Relaxed surfaces of CsAlGeSn4 (Fdd2)

Miller indices refer to the conventional cell with roughly a = 6.6 Å, b = 12.9 Å, c = 21.7 Å. A slab's termination, or an adsorbate's site, needn't be the most stable one. Unless it was free, the lattice is the bulk crystal's, which may come from another functional.

A (011) slab (4 Al, 4 Cs, 4 Ge and 16 Sn atoms), relaxed in r2SCAN with the first 10 atoms held:
28
Lattice="6.552 0 0 0 12.7815 0 0 0 27.454" pbc="T T F"
Sn 4.558 3.94 12.227
Sn 0.356 10.331 12.227
Al 0 2.169 12.464
Al 4.914 8.559 12.464
Cs 1.638 6.374 13.727
Cs 3.276 12.765 13.727
Ge 4.914 4.224 14.97
Ge 0 10.614 14.97
Sn 0.388 2.422 15.138
Sn 4.526 8.812 15.138
Cs 6.336 9.32 8.464
Sn 1.178 5.718 9.465
Sn 3.724 12.145 9.455
Ge 1.774 1.066 9.925
Ge 3.113 7.451 9.964
Sn 6.113 12.761 10.94
Sn 5.334 6.347 10.958
Sn 1.962 3.447 11.069
Sn 2.965 9.865 11.095
Sn 2.902 3.111 16.468
Sn 1.992 9.497 16.455
Sn 6.183 0.076 16.563
Sn 5.292 6.44 16.581
Al 2.044 12.041 17.396
Al 2.9 5.593 17.479
Sn 3.955 0.997 18.145
Sn 0.994 7.33 18.138
Cs 4.962 9.98 19.029

A (010) slab (4 Al, 4 Cs, 4 Ge and 16 Sn atoms), relaxed in r2SCAN:
28
Lattice="6.552 0 0 3.276 11.0667 0 0 0 27.4835" pbc="T T F"
Sn 5.505 4.201 7.863
Sn 4.548 6.762 8.672
Ge 6.37 8.627 8.854
Cs 9.779 10.934 8.877
Al 3.613 2.985 9.249
Sn 1.224 4.102 9.583
Sn 8.369 6.913 9.657
Sn 3.681 1.31 11.349
Sn 6.075 9.618 11.421
Ge 1.647 2.969 12.087
Al 8.146 8.071 12.119
Cs 4.953 5.467 12.304
Sn 6.169 1.365 12.924
Sn 3.601 9.657 12.899
Sn 1.963 4.123 14.585
Sn 7.807 6.898 14.56
Cs 6.591 11.001 15.18
Al 6.508 2.538 15.365
Ge 3.285 8.502 15.396
Sn 4.437 4.085 16.063
Sn 5.319 6.844 16.135
Sn 6.731 1.38 17.826
Sn 2.862 9.635 17.901
Al 5.251 8.518 18.234
Ge 4.732 3.094 18.63
Cs 8.141 5.401 18.607
Sn 2.91 1.228 18.812
Sn 7.143 9.735 19.621

A (011) slab (4 Al, 4 Cs, 4 Ge and 16 Sn atoms), relaxed in r2SCAN with the first 14 atoms held:
28
Lattice="6.552 0 0 0 12.7815 0 0 0 26.1911" pbc="T T F"
Sn 2.026 3.169 10.91
Sn 2.888 9.56 10.91
Sn 5.27 0.058 11.048
Sn 6.196 6.449 11.048
Sn 1.282 0.74 12.227
Sn 3.632 7.131 12.227
Al 1.638 5.36 12.464
Al 3.276 11.751 12.464
Cs 4.914 3.174 13.727
Cs 0 9.565 13.727
Ge 1.638 1.024 14.97
Ge 3.276 7.415 14.97
Sn 1.25 5.613 15.138
Sn 3.664 12.003 15.138
Cs 3.093 6.083 8.492
Cs 1.821 12.474 8.492
Sn 4.473 2.417 9.518
Sn 0.441 8.807 9.518
Ge 6.423 4.175 9.606
Ge 5.043 10.566 9.606
Sn 5.282 6.275 16.442
Sn 6.184 12.666 16.442
Sn 2.024 3.248 16.574
Sn 2.89 9.638 16.574
Al 6.143 2.396 17.404
Al 5.323 8.786 17.404
Sn 4.241 4.161 18.147
Sn 0.673 10.552 18.147

A (111) slab (4 Al, 4 Cs, 4 Ge and 16 Sn atoms), relaxed in r2SCAN with the first 10 atoms held:
28
Lattice="7.1853 0 0 1.4936 11.4443 0 0 0 26.2482" pbc="T T F"
Sn 7.163 7.052 11.362
Ge 7.185 2.42 11.642
Sn 3.49 9.733 12.062
Sn 2.402 1.12 12.158
Cs 3.593 5.37 12.419
Cs 7.185 10.72 13.829
Sn 6.934 3.464 14.138
Sn 7.207 6.312 14.168
Al 2.099 2.186 14.596
Sn 3.695 8.99 14.88
Sn 2.491 4.868 8.161
Cs 1.448 0.825 8.293
Sn 6.568 10.404 8.942
Sn 2.967 7.48 9.095
Al 4.738 3.793 9.185
Sn 7.298 4.524 9.866
Ge 5.132 8.501 10.346
Al 1.368 9.212 10.411
Sn 4.841 1.423 10.486
Sn 4.424 3.159 15.668
Ge 2.087 7.016 15.804
Al 5.457 7.269 16
Sn 1.936 0.057 16.298
Ge 4.446 0.848 17.05
Sn 7.537 8.464 17.23
Sn 3.844 5.499 17.319
Cs 7.584 3.77 18.037
Sn 8.167 11.113 17.962

A (012) slab (6 Al, 6 Cs, 6 Ge and 24 Sn atoms), relaxed in r2SCAN with the first 17 atoms held:
42
Lattice="6.552 0 0 3.276 16.9132 0 0 0 29.3307" pbc="T T F"
Ge 4.914 6.806 12.374
Cs 3.276 2.392 12.589
Al 8.19 14.919 12.772
Sn 6.94 5.158 13.124
Sn 5.27 9.446 13.169
Sn 2.888 6.301 14.113
Sn 7.834 10.476 14.061
Ge 6.552 0.767 14.467
Cs 4.914 13.267 14.681
Al 3.276 8.88 14.864
Sn 7.802 16.033 15.216
Sn 6.196 3.407 15.261
Sn 2.026 0.263 16.205
Sn 3.632 4.438 16.153
Ge 8.19 11.642 16.559
Cs 6.552 7.228 16.773
Al 1.638 2.841 16.956
Ge 1.865 2.291 8.54
Sn 3.817 0.49 8.797
Cs 3.106 14.352 8.765
Sn 2.474 4.611 9.561
Sn 4.807 6.202 9.621
Sn 6.197 1.644 9.953
Cs 8.09 8.471 10.507
Al 6.54 4.274 10.567
Ge 6.447 13.045 10.637
Sn 4.534 11.246 10.967
Sn 6.241 15.721 11.049
Sn 3.626 16.618 11.959
Sn 8.632 12.345 12.079
Sn 3.684 9.976 17.303
Sn 8.544 14.258 17.363
Sn 6.207 11.028 18.334
Sn 4.276 15.612 18.439
Al 6.137 13.702 18.461
Ge 3.578 5.549 18.703
Cs 4.719 1.411 19.004
Sn 1.236 4.313 19.144
Sn 3.039 8.215 19.48
Al 5.484 7.797 20.523
Sn 5.531 5.113 20.595
Sn 7.408 9.662 20.613

A (012) slab (6 Al, 6 Cs, 6 Ge and 24 Sn atoms), relaxed in r2SCAN with the first 17 atoms held:
42
Lattice="6.552 0 0 3.276 16.9132 0 0 0 29.3307" pbc="T T F"
Ge 4.914 6.806 12.374
Cs 3.276 2.392 12.589
Al 8.19 14.919 12.772
Sn 6.94 5.158 13.124
Sn 5.27 9.446 13.169
Sn 2.888 6.301 14.113
Sn 7.834 10.476 14.061
Ge 6.552 0.767 14.467
Cs 4.914 13.267 14.681
Al 3.276 8.88 14.864
Sn 7.802 16.033 15.216
Sn 6.196 3.407 15.261
Sn 2.026 0.263 16.205
Sn 3.632 4.438 16.153
Ge 8.19 11.642 16.559
Cs 6.552 7.228 16.773
Al 1.638 2.841 16.956
Sn 3.888 0.417 8.728
Ge 1.961 2.248 8.652
Cs 3.147 14.333 8.761
Sn 2.449 4.628 9.548
Sn 4.794 6.226 9.624
Sn 6.219 1.656 9.941
Cs 8.083 8.453 10.496
Al 6.517 4.288 10.563
Ge 6.432 13.06 10.728
Sn 4.535 11.227 10.958
Sn 6.254 15.734 11.028
Sn 3.62 16.627 11.949
Sn 8.648 12.343 12.085
Sn 3.677 9.974 17.308
Sn 8.555 14.261 17.36
Sn 6.203 11.021 18.331
Sn 4.29 15.603 18.44
Al 6.155 13.694 18.463
Ge 3.571 5.556 18.698
Cs 4.718 1.394 19
Sn 1.236 4.308 19.149
Sn 3.02 8.217 19.482
Al 5.456 7.728 20.519
Sn 5.503 5.049 20.606
Sn 7.36 9.623 20.61
